Relaxed surfaces of K2NaY5Bi4Se2 (R-3m)

Miller indices refer to the conventional cell with roughly a = 4.4 Å, c = 85.6 Å. A slab's termination, or an adsorbate's site, needn't be the most stable one. Unless it was free, the lattice is the bulk crystal's, which may come from another functional.

A (0001) slab (4 Bi, 2 K, 1 Na, 2 Se and 5 Y atoms), relaxed in r2SCAN+rVV10 with the first 9 atoms held:
14
Lattice="4.3656 0 0 -2.1828 3.7807 0 0 0 41.1535" pbc="T T F"
Se 0 2.52 13.467
Y 0 0 14.979
Bi 2.183 1.26 16.836
Y 0 2.52 18.699
Bi 0 0 20.534
Y 2.183 1.26 22.381
Bi 0 2.52 24.229
Y 0 0 26.064
Bi 2.183 1.26 27.927
Na 0 0 8.049
K 2.183 1.26 11.416
Y 0 2.52 29.774
Se 0 0 31.315
K 2.183 1.26 33.337

A (0 1 -1 11) slab (24 Bi, 12 K, 6 Na, 12 Se and 30 Y atoms), relaxed in r2SCAN+rVV10 with the first 21 atoms held:
84
Lattice="4.3656 0 0 2.1828 32.3259 0 0 0 36.8712" pbc="T T F"
Bi 2.183 0.146 15.691
Y 2.183 30.248 16.03
Bi 4.366 28.05 16.382
Y 2.183 25.841 16.728
Bi 4.366 23.631 17.074
Y 2.183 21.433 17.426
Bi 4.366 19.209 17.765
K 2.183 5.066 18.026
Y 2.183 16.992 18.108
Se 4.366 2.649 18.274
Na 4.366 8.867 18.436
Se 4.366 15.085 18.597
Y 2.183 0.742 18.764
K 2.183 12.668 18.845
Bi 2.183 30.85 19.106
Y 4.366 28.627 19.446
Bi 2.183 26.429 19.797
Y 4.366 24.219 20.143
Bi 2.183 22.01 20.49
Y 4.366 19.812 20.841
Bi 2.183 17.588 21.181
K 4.366 9.449 7.473
Se 2.183 7.251 8.125
Bi 2.183 3.287 8.729
Y 4.366 5.495 8.778
Y 4.366 1.153 9.324
Bi 4.366 31.274 9.349
Na 2.183 12.345 9.922
Bi 4.366 26.906 10.026
Y 2.183 29.135 9.976
Bi 4.366 22.507 10.731
Y 2.183 24.772 10.666
K 2.183 8.271 11.201
Y 2.183 20.409 11.479
Se 4.366 5.821 11.554
Se 4.366 18.477 11.772
Y 2.183 3.9 11.946
K 2.183 16.104 11.886
Bi 4.366 1.721 12.314
Y 4.366 31.83 12.571
Na 4.366 11.533 12.739
Bi 2.183 29.669 12.974
Y 4.366 27.466 13.26
Bi 2.183 25.284 13.66
Y 4.366 23.097 13.972
Bi 2.183 20.884 14.415
K 4.366 6.675 14.659
Y 4.366 18.633 14.69
Se 2.183 4.245 14.853
Se 2.183 16.732 15.156
Y 4.366 2.351 15.376
K 4.366 14.338 15.426
Na 2.183 10.236 15.512
K 4.366 3.415 21.445
Y 4.366 15.387 21.482
Na 2.183 7.337 21.572
Se 2.183 1.004 21.724
Se 2.183 13.489 21.979
K 4.366 11.063 22.087
Y 2.183 31.427 22.184
Bi 4.366 29.172 22.46
Y 2.183 26.953 22.901
Bi 4.366 24.764 23.216
Y 2.183 22.577 23.616
Bi 4.366 20.372 23.903
Y 2.183 18.208 24.301
Bi 4.366 15.991 24.547
Na 4.366 5.896 24.667
Y 2.183 13.808 24.872
K 2.183 1.631 24.989
Se 2.183 31.582 25.111
Se 4.366 11.882 25.199
K 2.183 9.453 25.382
Y 4.366 29.637 25.397
Bi 2.183 27.535 26.145
Y 4.366 25.261 26.211
Y 4.366 20.877 26.904
Bi 2.183 23.116 26.853
Y 4.366 16.5 27.542
Bi 2.183 18.718 27.529
Y 4.366 12.114 27.975
Bi 2.183 14.33 28.106
Se 2.183 10.3 28.52
K 4.366 8.041 28.839

A (01-18) slab (12 Bi, 6 K, 3 Na, 6 Se and 15 Y atoms), relaxed in r2SCAN+rVV10 with the first 20 atoms held:
42
Lattice="4.3656 0 0 0 30.894 0 0 0 29.8281" pbc="T T F"
Y 0 24.123 12.521
Y 2.183 4.94 12.565
Bi 2.183 21.95 13.104
Bi 0 2.774 13.15
Y 2.183 0.602 13.733
Y 0 19.785 13.69
Bi 0 29.35 14.326
Se 2.183 17.943 14.387
K 0 7.923 14.928
Na 2.183 11.746 14.914
K 0 15.568 14.901
Y 2.183 27.193 14.914
Se 2.183 5.548 15.441
Bi 0 25.035 15.502
Y 0 3.706 16.138
Y 2.183 22.889 16.095
Bi 2.183 1.541 16.724
Bi 0 20.717 16.678
Y 2.183 18.551 17.264
Y 0 30.262 17.307
K 0 10.067 7.886
Se 2.183 7.842 8.444
Y 0 6.133 9.237
Bi 2.183 3.926 9.442
Y 0 1.849 10.27
Bi 2.183 30.546 10.587
K 2.183 9.148 11.43
Y 0 28.464 11.425
Bi 2.183 26.228 11.746
Na 0 12.614 11.805
Se 0 6.773 11.957
Se 0 16.718 17.872
Na 0 10.877 18.024
Bi 2.183 28.157 18.082
K 2.183 14.343 18.398
Y 0 25.921 18.403
Bi 2.183 23.84 19.241
Y 0 21.642 19.559
Bi 2.183 19.565 20.387
Y 0 17.358 20.591
Se 2.183 15.649 21.384
K 0 13.424 21.942

A (01-18) slab (20 Bi, 10 K, 5 Na, 10 Se and 25 Y atoms), relaxed in r2SCAN+rVV10 with the first 20 atoms held:
70
Lattice="4.3656 0 0 0 30.894 0 0 0 36.9756" pbc="T T F"
Y 0 3.706 16.138
Y 2.183 22.889 16.095
Bi 2.183 1.541 16.724
Bi 0 20.717 16.678
Y 2.183 18.551 17.264
Y 0 30.262 17.307
Bi 2.183 28.116 17.899
Se 0 16.71 17.961
K 2.183 6.689 18.501
Na 0 10.512 18.488
K 2.183 14.335 18.474
Y 0 25.959 18.488
Se 0 4.314 19.015
Bi 2.183 23.801 19.076
Y 2.183 2.473 19.712
Y 0 21.655 19.669
Bi 0 0.307 20.298
Bi 2.183 19.483 20.252
Y 0 17.317 20.837
Y 2.183 29.028 20.881
K 0 10.069 8.004
Se 2.183 7.866 8.545
Y 0 6.132 9.316
Bi 2.183 3.927 9.451
Y 0 1.847 10.276
Bi 2.183 30.55 10.549
Y 0 28.482 11.416
K 2.183 9.05 11.564
Bi 2.183 26.27 11.714
Se 0 6.701 12.047
Na 0 12.389 12.302
Y 2.183 4.832 12.602
Y 0 24.211 12.591
Bi 2.183 21.971 12.898
Bi 0 2.709 13.189
Y 2.183 0.538 13.698
Y 0 19.945 13.822
Bi 0 29.329 14.34
Se 2.183 18.071 14.366
K 0 15.736 14.772
Y 2.183 27.166 14.863
K 0 7.914 15.045
Se 2.183 5.521 15.44
Na 2.183 11.628 15.357
Bi 0 25.037 15.514
Se 2.183 15.502 21.536
Bi 0 26.881 21.462
Na 2.183 9.396 21.618
K 0 13.109 21.93
Y 2.183 24.752 22.113
K 0 5.287 22.204
Se 2.183 2.953 22.609
Bi 0 22.588 22.635
Y 0 1.079 23.154
Y 2.183 20.485 23.278
Bi 0 18.315 23.786
Bi 2.183 29.946 24.078
Y 2.183 16.191 24.374
Y 0 27.706 24.384
Na 0 8.635 24.674
Se 0 14.322 24.929
Bi 2.183 25.648 25.262
K 2.183 11.974 25.411
Y 0 23.436 25.559
Bi 2.183 21.368 26.427
Y 0 19.176 26.7
Bi 2.183 17.096 27.524
Y 0 14.892 27.66
Se 2.183 13.158 28.431
K 0 10.954 28.972
